Relaxed point defects in Ag2ZnSiSe4 (I-4)

Each is one defect in a periodic cell, named by the atoms that it adds and removes. Nearby atoms may have rearranged, and its site needn't be the most stable one. Unless it was free, the lattice is the bulk crystal's, which may come from another functional.

One Se vacancy (Ag12Se23Si6Zn6, charge +2), loosely relaxed in r2SCAN:
47
Lattice="-8.9708 2.9903 -5.395 -2.9903 8.9708 5.395 2.9903 8.9708 -5.395" pbc="T T T"
Si -3.051 11.944 -8.104
Ag -5.991 8.968 -8.024
Se -7.564 13.167 -6.923
Se -7.56 7.256 -6.719
Se -4.265 10.565 -6.715
Zn -6.299 11.425 -5.866
Ag -2.915 8.451 -5.645
Zn -0.012 11.844 -5.376
Zn -6.02 17.952 -5.392
Ag -8.909 20.832 -5.413
Zn -6.126 5.921 -5.262
Ag -8.94 9.008 -5.315
Se -1.324 10.132 -4.185
Se 1.294 7.494 -4.01
Se -4.774 7.58 -4.01
Se -7.313 16.32 -4.048
Se -7.38 4.384 -3.88
Se -7.279 10.504 -3.901
Si -0.037 8.871 -2.766
Ag -9.022 6.168 -2.703
Si -5.973 9.043 -2.7
Ag -9.013 12.156 -2.618
Ag -3.128 6.024 -2.544
Ag -2.439 11.609 -2.387
Si -6.389 15.597 -2.147
Se -4.26 16.091 -1.73
Se -10.503 10.218 -1.468
Se -4.584 4.113 -1.374
Se -1.419 7.698 -1.365
Se -7.357 7.763 -1.376
Se -4.534 10.312 -1.432
Se -1.405 13.737 -1.4
Se -1.331 1.725 -1.33
Se -7.351 13.801 -1.233
Ag -5.462 6.287 -0.456
Ag -0.073 11.84 -0.158
Zn -2.986 9.02 0.007
Ag -5.879 11.939 0.086
Zn -2.987 14.871 0.096
Se -1.817 4.572 1.336
Se -7.791 10.628 1.294
Se -1.75 10.622 1.415
Se -4.258 7.49 1.456
Se -4.302 13.429 1.51
Ag -5.945 9.303 2.576
Si -2.994 6.005 2.658
Si -2.995 12.01 2.747

One Se vacancy (Ag12Se23Si6Zn6, charge -2), relaxed in r2SCAN:
47
Lattice="-8.9708 2.9903 -5.395 -2.9903 8.9708 5.395 2.9903 8.9708 -5.395" pbc="T T T"
Ag -6.18 8.86 -8.241
Ag -6.013 14.888 -7.836
Se -4.401 10.566 -7.093
Se -7.613 7.229 -6.743
Se -7.439 13.024 -6.587
Ag -8.897 3.092 -5.429
Zn -5.898 5.983 -5.436
Ag -3.062 9.27 -5.179
Zn -5.133 11.587 -4.965
Ag -4.344 13.826 -4.156
Se 1.296 7.637 -4.061
Se -7.305 16.507 -4.102
Se -7.166 4.448 -3.978
Se -4.704 7.573 -3.955
Se -7.125 10.312 -4.013
Se -1.041 10.481 -3.948
Ag -3.296 11.55 -3.173
Si -5.787 15.214 -2.863
Ag -8.8 12.061 -2.796
Ag -2.955 17.815 -2.778
Si -5.9 2.963 -2.736
Ag -3.078 5.848 -2.645
Si -6.039 8.88 -2.598
Si 0.122 9.022 -2.634
Se -1.502 13.746 -1.565
Se -7.296 13.895 -1.556
Se -1.419 1.759 -1.509
Se -1.426 7.751 -1.487
Se -10.523 10.322 -1.522
Se -4.726 4.283 -1.261
Se -4.629 10.192 -1.313
Se -7.309 7.598 -1.213
Se -4.663 16.494 -1.236
Ag 0.073 12.038 -0.284
Zn -2.927 3.114 -0.095
Zn -8.962 9.032 -0.091
Ag -5.972 12.169 -0.108
Zn -2.989 15.1 -0.126
Ag -0.046 6.085 0.014
Zn -2.976 8.958 0.036
Se -4.289 7.267 1.205
Se -7.603 10.616 1.29
Se -1.684 10.634 1.31
Se -1.655 4.573 1.449
Se -4.185 13.465 1.356
Si -3.007 6.036 2.619
Si -2.968 11.993 2.629

One Se vacancy (Ag12Se23Si6Zn6, charge +1, atomic moments summing to 0.6 μB), relaxed in r2SCAN:
47
Lattice="-8.9708 2.9903 -5.395 -2.9903 8.9708 5.395 2.9903 8.9708 -5.395" pbc="T T T"
Ag -5.891 8.863 -8.089
Si -3.051 11.954 -8.107
Se -7.56 13.157 -6.881
Se -7.556 7.226 -6.727
Se -4.254 10.566 -6.729
Zn -6.283 11.404 -5.858
Ag -2.792 8.526 -5.6
Ag -8.918 9.005 -5.35
Zn 0.026 11.874 -5.394
Zn -6.047 17.989 -5.37
Ag -8.944 20.831 -5.396
Zn -6.08 5.853 -5.292
Se -1.264 10.175 -4.152
Se -7.225 16.264 -4.142
Se 1.305 7.449 -3.976
Se -4.78 7.591 -4.022
Se -7.391 4.393 -3.872
Se -7.279 10.489 -3.901
Si -0.001 8.867 -2.757
Ag -9.026 6.161 -2.653
Si -5.973 9.018 -2.702
Ag -3.129 6.043 -2.586
Ag -9.021 12.18 -2.629
Ag -2.452 11.616 -2.354
Si -6.583 15.819 -1.979
Se -4.28 15.906 -1.833
Se -10.506 10.25 -1.483
Se -1.357 1.704 -1.373
Se -4.577 4.129 -1.379
Se -1.416 7.702 -1.376
Se -7.371 7.785 -1.355
Se -4.55 10.308 -1.425
Se -1.385 13.749 -1.399
Se -7.375 13.772 -1.288
Ag -5.457 6.307 -0.463
Ag -0.054 11.874 -0.124
Zn -3 9.013 -0.002
Zn -3.038 14.92 0.043
Ag -5.911 11.988 0.051
Se -1.785 4.583 1.341
Se -7.77 10.636 1.316
Se -1.766 10.625 1.384
Se -4.256 7.499 1.462
Se -4.298 13.43 1.492
Si -2.989 6.014 2.652
Si -3.001 12.007 2.73
Ag -6.102 9.174 2.752

One Se vacancy (Ag12Se23Si6Zn6, charge -1, atomic moments summing to 0.6 μB), relaxed in r2SCAN:
47
Lattice="-8.9708 2.9903 -5.395 -2.9903 8.9708 5.395 2.9903 8.9708 -5.395" pbc="T T T"
Ag -6.046 8.897 -8.2
Ag -5.976 14.907 -7.908
Se -4.406 10.631 -6.949
Se -7.553 7.216 -6.778
Se -7.448 13.081 -6.622
Zn -5.848 5.958 -5.481
Ag -8.941 3.103 -5.398
Ag -8.946 9.04 -5.402
Ag -3.012 9.19 -5.233
Zn -5.391 11.862 -5.024
Ag -4.123 14.073 -4.464
Se -7.224 16.439 -4.098
Se -7.155 4.449 -4.004
Se -4.678 7.549 -3.977
Se 1.295 7.603 -4.033
Se -7.122 10.352 -4
Se -1.102 10.459 -3.94
Ag -3.369 11.725 -3.227
Si -5.773 15.087 -2.875
Ag -8.915 11.998 -2.781
Si -5.932 2.995 -2.696
Ag -3.103 5.852 -2.584
Si -5.994 8.894 -2.637
Si 0.099 8.994 -2.628
Se -1.515 13.684 -1.566
Se -7.257 13.773 -1.599
Se -1.437 1.774 -1.471
Se -10.582 10.294 -1.471
Se -1.413 7.728 -1.441
Se -4.582 10.224 -1.387
Se -4.624 16.38 -1.314
Se -4.777 4.31 -1.183
Se -7.304 7.64 -1.244
Ag 0.04 12.025 -0.203
Zn -8.952 9.054 -0.081
Ag -5.958 12.091 -0.059
Zn -2.977 15.03 -0.088
Zn -2.949 3.107 -0.046
Zn -3.003 8.95 0.02
Se -4.313 7.246 1.216
Se -1.722 10.608 1.327
Se -1.649 4.584 1.438
Se -7.631 10.614 1.368
Se -4.22 13.455 1.399
Si -3.022 6.001 2.63
Ag -5.91 8.864 2.643
Si -2.98 11.987 2.651

One Ag vacancy (Ag11Se24Si6Zn6, charge -1), relaxed in r2SCAN:
47
Lattice="-8.9708 2.9903 -5.395 -2.9903 8.9708 5.395 2.9903 8.9708 -5.395" pbc="T T T"
Ag -5.986 8.969 -8.095
Se -7.493 13.271 -6.93
Se -7.563 7.235 -6.771
Se -4.384 10.699 -6.813
Zn -6.011 11.999 -5.474
Ag -8.914 14.901 -5.452
Ag -2.981 8.986 -5.392
Ag -8.91 3.051 -5.303
Zn -6.013 5.936 -5.344
Se -4.718 7.575 -4.014
Se 1.247 7.561 -4.006
Se -7.205 10.392 -4.034
Se -1.234 10.36 -4.003
Se -4.727 13.547 -4.028
Se -7.221 16.366 -4.025
Se -7.269 4.476 -3.852
Si -5.978 2.994 -2.734
Ag -3.035 5.967 -2.681
Si -5.995 8.963 -2.697
Si 0.02 8.972 -2.668
Ag -8.975 11.921 -2.705
Ag -2.96 11.974 -2.719
Si -5.989 14.943 -2.724
Se -7.47 7.668 -1.573
Se -1.396 1.742 -1.374
Se -4.573 4.213 -1.363
Se -1.41 7.694 -1.395
Se -10.593 10.245 -1.378
Se -4.561 10.238 -1.42
Se -7.405 13.699 -1.41
Se -1.411 13.707 -1.391
Se -4.586 16.198 -1.403
Ag -6.033 6.049 -0.082
Zn -8.928 8.94 -0.093
Zn -2.992 8.969 -0.011
Ag -5.98 11.967 -0.003
Zn -2.996 14.953 0
Zn -2.938 3.045 0.065
Ag -0.049 5.946 0.083
Se -4.26 7.385 1.383
Se -7.71 10.529 1.377
Se -1.725 10.562 1.386
Se -4.244 13.366 1.412
Se -1.67 4.505 1.555
Si -2.984 5.967 2.669
Ag -5.972 8.983 2.708
Si -2.982 11.957 2.708

One Zn vacancy (Ag12Se24Si6Zn5, charge -2), relaxed in r2SCAN:
47
Lattice="-8.9708 2.9903 -5.395 -2.9903 8.9708 5.395 2.9903 8.9708 -5.395" pbc="T T T"
Ag -5.969 11.955 -10.746
Si -2.997 11.914 -8.096
Ag -6.088 14.81 -7.962
Ag -5.871 9.104 -7.948
Se -7.585 7.278 -6.792
Se -4.456 10.949 -6.721
Se -7.542 13.027 -6.687
Ag -3.147 9.071 -5.53
Ag -8.869 14.905 -5.498
Zn -5.981 5.996 -5.419
Zn -0.033 11.958 -5.397
Zn -5.969 17.89 -5.411
Ag -8.921 9.073 -5.246
Ag -3.035 14.817 -5.242
Se -7.028 10.4 -4.087
Se -4.944 13.503 -4.091
Se -7.203 4.412 -4.009
Se -4.715 7.541 -3.999
Se 1.237 7.578 -3.971
Se -1.317 10.38 -4.023
Se -7.272 16.405 -3.962
Ag -8.83 11.833 -2.818
Ag -3.126 12.072 -2.828
Ag -2.979 5.98 -2.705
Si -6.039 8.941 -2.723
Si -0.013 9.043 -2.677
Si 0.005 14.931 -2.696
Si -5.952 14.952 -2.735
Ag -3.011 17.924 -2.695
Se -1.4 1.736 -1.404
Se -4.55 4.254 -1.43
Se -7.379 7.63 -1.383
Se -1.417 7.703 -1.411
Se -10.541 10.225 -1.412
Se -4.574 10.184 -1.41
Se -7.408 13.72 -1.429
Se -1.419 13.681 -1.405
Se -4.611 16.237 -1.355
Ag -5.959 11.985 -0.073
Zn -2.979 8.971 -0.014
Zn -2.974 14.997 -0.006
Se -7.691 10.553 1.346
Se -1.717 4.553 1.409
Se -4.239 7.363 1.391
Se -1.7 10.546 1.406
Se -4.218 13.357 1.372
Si -2.964 11.958 2.689

One Si vacancy (Ag12Se24Si5Zn6, charge -4), relaxed in r2SCAN:
47
Lattice="-8.9708 2.9903 -5.395 -2.9903 8.9708 5.395 2.9903 8.9708 -5.395" pbc="T T T"
Ag -5.969 11.945 -10.756
Ag -5.919 8.734 -8.354
Si -2.986 11.886 -8.084
Ag -6.066 14.984 -7.83
Se -7.596 7.196 -6.758
Se -4.356 10.567 -6.841
Se -7.593 13.155 -6.605
Zn -5.987 5.737 -5.413
Ag -2.825 8.837 -5.431
Ag -8.949 9.006 -5.401
Zn -6.215 17.964 -5.357
Zn -5.689 11.931 -5.324
Ag -3.104 14.75 -5.319
Ag -8.927 15.198 -5.305
Se -4.792 7.559 -4.048
Se -7.201 10.369 -4.006
Se -1.196 10.374 -3.957
Se -7.07 16.311 -3.986
Se 1.324 7.548 -3.873
Se -4.828 13.536 -3.904
Se -7.322 4.394 -3.835
Ag -3.056 11.984 -2.987
Ag -2.973 5.995 -2.874
Si -6.001 8.938 -2.689
Si 0.059 8.99 -2.624
Ag -8.812 12.064 -2.5
Ag -3.075 17.897 -2.443
Se -4.532 4.236 -1.451
Se -10.568 10.32 -1.536
Se -1.439 13.739 -1.462
Se -7.385 13.868 -1.46
Se -4.587 16.111 -1.478
Se -1.399 1.728 -1.424
Se -1.444 7.727 -1.417
Se -4.604 10.248 -1.402
Se -7.383 7.765 -1.309
Ag -6.15 12.097 -0.109
Zn -2.996 15.192 -0.082
Zn -2.981 2.988 -0.013
Zn -3.031 9.021 -0.002
Se -4.278 7.37 1.316
Se -4.191 13.368 1.3
Se -1.715 4.57 1.406
Se -7.721 10.551 1.368
Se -1.722 10.581 1.373
Si -3.033 6.003 2.652
Si -2.991 11.99 2.653

One Si vacancy (Ag12Se24Si5Zn6, charge -3, atomic moments summing to 0.7 μB), relaxed in r2SCAN:
47
Lattice="-8.9708 2.9903 -5.395 -2.9903 8.9708 5.395 2.9903 8.9708 -5.395" pbc="T T T"
Ag -5.966 11.958 -10.763
Ag -5.868 8.743 -8.248
Si -3.001 11.894 -8.076
Ag -6.059 14.988 -7.861
Se -7.577 7.195 -6.766
Se -4.376 10.596 -6.796
Se -7.609 13.177 -6.637
Zn -5.982 5.734 -5.415
Ag -2.848 8.833 -5.436
Ag -8.94 9.005 -5.406
Ag -3.08 14.79 -5.354
Zn -5.779 11.98 -5.322
Zn -6.13 17.91 -5.349
Se -4.788 7.557 -4.053
Se -7.22 10.395 -3.992
Se -1.205 10.367 -3.976
Se -7.127 16.244 -4.045
Se 1.345 7.541 -3.871
Se -4.774 13.56 -3.92
Se -7.32 4.397 -3.839
Ag -2.976 5.972 -2.881
Ag -3.029 11.995 -2.852
Si -5.989 8.957 -2.713
Si 0.05 8.976 -2.646
Ag -8.874 12.075 -2.476
Ag -3.066 17.917 -2.465
Se -10.558 10.271 -1.475
Se -1.457 13.757 -1.458
Se -7.379 13.854 -1.465
Se -4.582 16.131 -1.497
Se -1.391 1.737 -1.423
Se -4.538 4.233 -1.446
Se -1.441 7.707 -1.435
Se -4.596 10.261 -1.406
Se -7.357 7.757 -1.331
Ag -6.159 12.075 -0.11
Zn -3.014 15.213 -0.06
Zn -2.976 2.989 -0.014
Zn -3.012 9.003 -0.02
Ag -0.041 12.169 0.041
Se -4.266 7.384 1.33
Se -4.188 13.36 1.278
Se -1.708 4.571 1.402
Se -7.732 10.541 1.382
Se -1.72 10.561 1.379
Si -3.013 6.006 2.647
Si -2.987 11.991 2.649

One interstitial Se atom (Ag12Se25Si6Zn6, charge -2), loosely relaxed in r2SCAN:
49
Lattice="-8.9708 2.9903 -5.395 -2.9903 8.9708 5.395 2.9903 8.9708 -5.395" pbc="T T T"
Ag -6.016 8.793 -8.078
Ag -6.068 14.929 -8.139
Se -4.537 10.585 -6.944
Se -7.495 7.094 -6.757
Se -7.48 13.106 -6.781
Se -2.295 12.57 -5.636
Ag -8.953 3.057 -5.397
Ag -2.945 9.182 -5.368
Zn -5.833 11.912 -5.385
Ag -8.737 8.86 -5.293
Zn -6.032 17.798 -5.294
Zn -5.995 5.862 -5.25
Se -4.859 7.771 -4.147
Se -0.903 10.194 -4.078
Se 1.404 7.422 -4.049
Se -7.352 16.212 -4.012
Se -7.246 4.345 -3.862
Se -7.274 10.509 -3.908
Se -4.768 13.619 -3.936
Ag -2.943 11.629 -3.065
Se -3.785 4.321 -2.981
Si 0.138 8.814 -2.723
Si -6.036 9.039 -2.703
Si -6.067 14.897 -2.643
Ag -3.028 17.912 -2.587
Si -5.793 3.099 -2.493
Ag -9.03 11.906 -2.503
Ag -3.369 6.718 -2.268
Se -1.424 13.627 -1.671
Se -1.338 1.787 -1.468
Se -7.403 7.7 -1.422
Se -4.542 10.252 -1.421
Se -1.211 7.631 -1.279
Se -10.582 10.103 -1.339
Se -7.411 13.642 -1.293
Se -4.663 16.17 -1.313
Zn -2.916 3.625 -0.776
Ag -5.694 6.131 -0.238
Ag -0.042 11.926 -0.24
Zn -2.835 14.952 -0.172
Zn -2.895 8.986 -0.072
Ag -6.022 11.809 0.116
Se -1.719 4.555 1.24
Se -3.888 13.247 1.167
Se -4.176 7.486 1.404
Se -1.546 10.438 1.367
Se -7.814 10.37 1.487
Si -2.936 5.949 2.58
Si -2.836 11.888 2.578

One interstitial Se atom (Ag12Se25Si6Zn6, charge -1, atomic moments summing to 0.7 μB), loosely relaxed in r2SCAN:
49
Lattice="-8.9708 2.9903 -5.395 -2.9903 8.9708 5.395 2.9903 8.9708 -5.395" pbc="T T T"
Ag -6.042 8.802 -8.103
Ag -6.05 14.911 -8.133
Si -2.838 11.982 -7.925
Se -4.519 10.561 -6.936
Se -7.498 7.09 -6.757
Se -7.499 13.117 -6.8
Se -2.248 12.643 -5.728
Ag -2.944 9.159 -5.353
Zn -5.869 11.91 -5.413
Ag -8.91 3.017 -5.349
Zn -5.974 5.864 -5.278
Ag -8.751 8.865 -5.314
Zn -6.049 17.792 -5.32
Se -4.862 7.774 -4.143
Se -0.944 10.236 -4.084
Se 1.357 7.442 -4.045
Se -4.757 13.621 -3.996
Se -7.333 16.211 -3.994
Se -7.201 4.345 -3.856
Se -7.287 10.516 -3.935
Ag -2.997 11.663 -3.187
Se -3.717 4.277 -2.848
Si 0.094 8.833 -2.718
Si -6.04 9.07 -2.713
Si -6.049 14.878 -2.639
Ag -3.022 17.876 -2.621
Ag -9.029 11.923 -2.513
Ag -3.406 6.742 -2.265
Se -1.448 13.615 -1.665
Se -1.305 1.702 -1.465
Se -7.419 7.727 -1.452
Se -10.583 10.111 -1.351
Se -4.551 10.3 -1.428
Se -1.242 7.649 -1.274
Se -7.373 13.611 -1.272
Se -4.661 16.168 -1.322
Zn -2.815 3.472 -0.656
Ag -5.739 6.189 -0.247
Ag -0.024 11.954 -0.231
Zn -2.854 14.956 -0.182
Zn -2.913 9.022 -0.071
Ag -5.965 11.847 0.239
Se -3.927 13.281 1.237
Se -1.7 4.557 1.275
Se -4.171 7.477 1.389
Se -7.791 10.365 1.45
Se -1.545 10.46 1.36
Si -2.955 5.945 2.597
Si -2.84 11.866 2.598

One interstitial Ag atom (Ag13Se24Si6Zn6, charge +1), relaxed in r2SCAN:
49
Lattice="-8.9708 2.9903 -5.395 -2.9903 8.9708 5.395 2.9903 8.9708 -5.395" pbc="T T T"
Ag -5.945 9.121 -8.154
Ag -5.988 15.037 -7.999
Se -7.444 7.392 -6.802
Se -4.422 10.801 -6.798
Se -7.561 13.26 -6.79
Zn -6.032 17.778 -5.466
Zn -5.965 6.06 -5.381
Zn -6.036 11.983 -5.38
Ag -3.054 9.154 -5.334
Ag -2.98 14.819 -5.347
Ag -8.791 20.821 -5.286
Se 1.245 7.622 -4.054
Se -7.276 4.543 -3.961
Se -4.69 7.618 -3.974
Se -7.248 10.388 -3.972
Se -1.216 10.436 -4.024
Se -4.782 13.545 -3.958
Se -7.287 16.355 -3.969
Ag -3.219 16.674 -3.14
Si -6.045 3.095 -2.713
Ag -2.954 6.068 -2.666
Si -5.966 9.008 -2.688
Si 0.028 9.024 -2.724
Ag -9.02 11.955 -2.705
Ag -2.985 11.952 -2.732
Si -6.084 14.912 -2.661
Se -4.521 4.258 -1.45
Se -1.449 13.755 -1.477
Se -1.373 7.799 -1.405
Se -10.524 10.182 -1.423
Se -4.597 10.319 -1.383
Se -7.475 13.659 -1.372
Se -7.296 7.702 -1.343
Se -4.778 16.187 -1.256
Se -1.124 1.831 -1.225
Zn -2.896 9.182 -0.088
Ag -0.012 12.05 -0.083
Zn -2.944 3.02 -0.01
Ag -0.003 6.02 -0.007
Zn -2.987 14.994 -0.02
Ag -5.935 12.069 0.068
Se -4.01 7.333 1.156
Se -7.955 10.684 1.193
Se -1.668 4.558 1.396
Se -1.663 10.646 1.408
Se -4.188 13.431 1.451
Ag -5.866 10.432 2.477
Si -2.944 5.962 2.65
Si -2.855 12.081 2.731

One interstitial Si atom (Ag12Se24Si7Zn6, charge +4), loosely relaxed in r2SCAN:
49
Lattice="-8.9708 2.9903 -5.395 -2.9903 8.9708 5.395 2.9903 8.9708 -5.395" pbc="T T T"
Ag -5.903 11.856 -10.564
Ag -5.523 9.319 -8.671
Ag -5.986 14.881 -7.877
Se -7.717 7.163 -6.771
Se -4.476 10.861 -6.846
Se -7.783 13.361 -6.598
Zn -6.096 12.06 -5.367
Zn -5.822 5.999 -5.302
Ag -9.011 9.008 -5.319
Ag -2.969 14.953 -5.319
Ag -3.201 9.333 -5.228
Se -7.149 16.285 -4.202
Se -7.235 4.501 -3.968
Se 1.092 7.404 -3.97
Se -4.628 7.592 -3.953
Se -7.195 10.331 -4.041
Se -1.159 10.31 -4.017
Se -4.744 13.59 -3.982
Ag -3.061 11.831 -2.957
Ag -2.95 5.835 -2.793
Si -5.944 3.084 -2.698
Si -5.951 8.962 -2.686
Si -6.025 14.948 -2.696
Ag -3.132 17.809 -2.679
Ag -8.861 11.747 -2.597
Si -0.131 9.021 -2.481
Se -1.487 13.663 -1.612
Se -4.531 4.3 -1.361
Se -1.499 7.62 -1.38
Se -7.322 7.703 -1.373
Se -4.558 10.291 -1.402
Se -7.446 13.695 -1.436
Se -10.595 10.191 -1.328
Se -4.893 16.379 -1.294
Se -1.521 1.508 -1.231
Zn -2.808 15.469 -0.823
Zn -8.828 9.062 -0.07
Zn -2.979 3.064 0.031
Zn -3.07 8.946 -0.043
Ag -6.02 12.006 -0.048
Ag -0.448 12.223 0.354
Se -4.243 7.403 1.437
Se -7.666 10.62 1.428
Se -3.986 13.268 1.432
Se -1.631 4.51 1.452
Se -1.72 10.339 1.553
Si -1.732 13.947 1.818
Si -2.912 5.977 2.625
Si -3.128 11.604 2.835

One interstitial Si atom (Ag12Se24Si7Zn6, charge +2), loosely relaxed in r2SCAN:
49
Lattice="-8.9708 2.9903 -5.395 -2.9903 8.9708 5.395 2.9903 8.9708 -5.395" pbc="T T T"
Ag -5.947 11.924 -10.714
Ag -5.551 9.803 -8.625
Ag -6.036 14.982 -8.103
Se -7.585 7.08 -6.89
Se -7.6 13.252 -6.78
Se -4.285 10.821 -6.656
Zn -5.923 5.896 -5.353
Zn -6.044 11.981 -5.363
Zn -0.033 11.969 -5.406
Ag -2.966 8.928 -5.345
Se 1.09 7.642 -4.057
Se -7.269 10.33 -4.059
Se -7.254 4.406 -3.967
Se -4.763 7.559 -4.04
Se -1.316 10.433 -3.987
Se -4.791 13.605 -4.027
Se -7.257 16.34 -3.937
Si -9.83 16.695 -3.757
Ag -2.966 6.034 -2.787
Ag -3.133 11.965 -2.779
Si -5.931 3.048 -2.674
Si -6.031 8.936 -2.729
Si -0.101 9.049 -2.664
Ag -8.972 11.843 -2.72
Ag -3.084 17.859 -2.681
Si -5.998 14.862 -2.585
Se -4.609 10.196 -1.453
Se -1.396 13.585 -1.548
Se -4.492 4.312 -1.446
Se -7.416 7.68 -1.402
Se -1.428 7.695 -1.411
Se -10.618 10.196 -1.408
Se -7.436 13.581 -1.391
Se -1.493 1.61 -1.345
Se -4.595 16.122 -1.314
Ag 0.058 5.938 -0.119
Zn -3.089 8.88 -0.086
Zn -8.962 9.023 -0.096
Zn -2.973 14.774 -0.061
Ag -5.966 5.942 -0.034
Ag -6.018 11.839 0.006
Ag -0.105 11.827 0.092
Se -1.702 4.584 1.302
Se -4.301 7.366 1.392
Se -1.826 10.391 1.418
Se -7.762 10.51 1.436
Se -4.287 13.266 1.391
Si -2.994 5.948 2.6
Si -3.143 11.772 2.687

One interstitial Si atom (Ag12Se24Si7Zn6, charge +3, atomic moments summing to 0.7 μB), loosely relaxed in r2SCAN:
49
Lattice="-8.9708 2.9903 -5.395 -2.9903 8.9708 5.395 2.9903 8.9708 -5.395" pbc="T T T"
Ag -5.918 11.82 -10.582
Ag -5.443 9.445 -8.704
Ag -5.987 14.869 -7.984
Se -7.706 7.141 -6.77
Se -4.428 10.876 -6.798
Se -7.741 13.346 -6.65
Zn -5.884 5.996 -5.366
Zn -0.007 12.008 -5.353
Zn -6.068 12.078 -5.361
Ag -3.202 9.252 -5.216
Se -7.196 16.288 -4.156
Se -7.196 10.342 -4.055
Se -7.214 4.455 -3.998
Se -4.68 7.557 -3.957
Se -1.255 10.397 -3.968
Se -4.723 13.608 -3.992
Se 1.089 7.487 -3.94
Ag -2.912 5.89 -2.769
Ag -3.123 11.88 -2.81
Si -5.924 3.075 -2.692
Si -5.979 8.952 -2.697
Si -6.024 14.942 -2.699
Ag -8.865 11.79 -2.635
Ag -3.119 17.805 -2.621
Si -0.135 9.048 -2.546
Se -1.479 13.693 -1.563
Se -4.5 4.307 -1.389
Se -7.375 7.694 -1.409
Se -1.494 7.68 -1.376
Se -4.606 10.247 -1.375
Se -7.423 13.676 -1.421
Se -10.568 10.194 -1.345
Se -4.88 16.351 -1.29
Se -1.528 1.509 -1.21
Zn -2.815 15.462 -0.674
Ag -5.953 5.998 0
Ag -0.029 6.03 0.02
Zn -3.08 8.939 -0.01
Zn -8.855 9.026 -0.029
Ag -5.975 12.023 0
Ag -0.379 12.037 0.243
Se -1.654 4.539 1.419
Se -4.267 7.387 1.442
Se -7.66 10.599 1.436
Se -4.011 13.278 1.467
Se -1.777 10.335 1.569
Si -1.599 13.863 1.693
Si -2.924 5.981 2.633
Si -3.141 11.647 2.863

One interstitial Si atom (Ag12Se24Si7Zn6, charge +1, atomic moments summing to 0.5 μB), relaxed in r2SCAN:
49
Lattice="-8.9708 2.9903 -5.395 -2.9903 8.9708 5.395 2.9903 8.9708 -5.395" pbc="T T T"
Ag -5.959 10.237 -8.355
Ag -6.07 14.943 -8.109
Se -7.561 7.026 -6.877
Se -7.647 13.256 -6.793
Se -4.222 10.799 -6.638
Ag -2.794 8.827 -5.451
Zn -5.882 5.867 -5.363
Zn -6.07 11.943 -5.438
Zn -0.051 11.968 -5.416
Ag -9.037 14.881 -5.212
Se 0.92 7.88 -4.291
Se -4.776 7.619 -4.118
Se -7.306 10.344 -4.06
Se -4.752 13.511 -4.086
Se -7.223 4.404 -3.955
Se -1.426 10.519 -3.994
Se -7.125 16.237 -3.898
Si -9.533 16.896 -3.511
Ag -2.98 6.126 -2.857
Si -5.91 3.034 -2.677
Si -6.067 8.928 -2.746
Si -0.167 9.111 -2.731
Ag -9.073 11.842 -2.737
Ag -3.211 11.978 -2.68
Si -5.936 14.75 -2.612
Ag -3.148 17.801 -2.6
Se -4.456 4.334 -1.503
Se -1.356 13.538 -1.531
Se -1.497 1.618 -1.376
Se -7.439 7.652 -1.419
Se -1.428 7.711 -1.446
Se -10.623 10.145 -1.385
Se -4.654 10.146 -1.419
Se -7.445 13.518 -1.426
Se -4.515 15.934 -1.296
Ag 0.071 5.939 -0.184
Zn -3.116 8.833 -0.071
Ag -5.949 5.923 -0.044
Zn -8.976 8.985 -0.041
Ag -6.012 11.867 0.025
Ag -11.857 11.987 0.001
Zn -2.799 14.659 0.071
Se -1.692 4.584 1.264
Se -4.32 7.34 1.427
Se -1.859 10.383 1.361
Se -7.737 10.492 1.444
Se -4.287 13.281 1.414
Si -2.998 5.905 2.609
Si -3.132 11.766 2.648

Se in place of one Ag atom (Ag11Se25Si6Zn6, charge +1), loosely relaxed in r2SCAN:
48
Lattice="-8.9708 2.9903 -5.395 -2.9903 8.9708 5.395 2.9903 8.9708 -5.395" pbc="T T T"
Ag -5.967 11.951 -10.721
Se -6.524 14.522 -8.314
Ag -6.012 8.869 -8.106
Si -2.924 11.904 -8.08
Se -4.425 10.67 -6.871
Se -7.711 13.175 -6.769
Se -7.578 7.234 -6.726
Ag -2.996 8.975 -5.469
Zn -5.928 6.037 -5.367
Zn -0.012 11.839 -5.441
Zn -5.804 11.971 -5.359
Ag -8.97 8.925 -5.263
Ag -8.995 15.077 -5.264
Se -7.166 10.439 -4.055
Se -4.663 13.643 -4.056
Se -7.149 4.351 -3.982
Se 1.242 7.529 -3.995
Se -4.651 7.6 -3.983
Se -1.312 10.357 -3.997
Se -7.164 16.408 -4.021
Si -0.113 8.868 -2.775
Si -5.909 9.043 -2.709
Ag -8.931 11.942 -2.715
Ag -2.998 12.047 -2.731
Si -5.97 14.966 -2.71
Ag -3.055 5.959 -2.624
Si -0.036 15.028 -2.599
Se -7.393 7.773 -1.597
Se -1.37 1.685 -1.396
Se -10.53 10.257 -1.361
Se -4.504 10.302 -1.412
Se -7.386 13.716 -1.415
Se -1.43 13.714 -1.372
Se -4.553 16.207 -1.405
Se -4.59 4.201 -1.321
Se -1.403 7.677 -1.327
Ag -6.003 6.137 -0.152
Zn -8.858 8.962 -0.067
Zn -2.984 9.026 0.006
Ag -5.932 12.018 -0.019
Zn -3.043 14.93 0.02
Se -4.218 7.371 1.36
Se -7.636 10.552 1.371
Se -1.712 10.566 1.424
Se -1.832 4.547 1.459
Se -4.257 13.383 1.469
Ag -5.953 8.953 2.679
Si -2.983 11.962 2.725
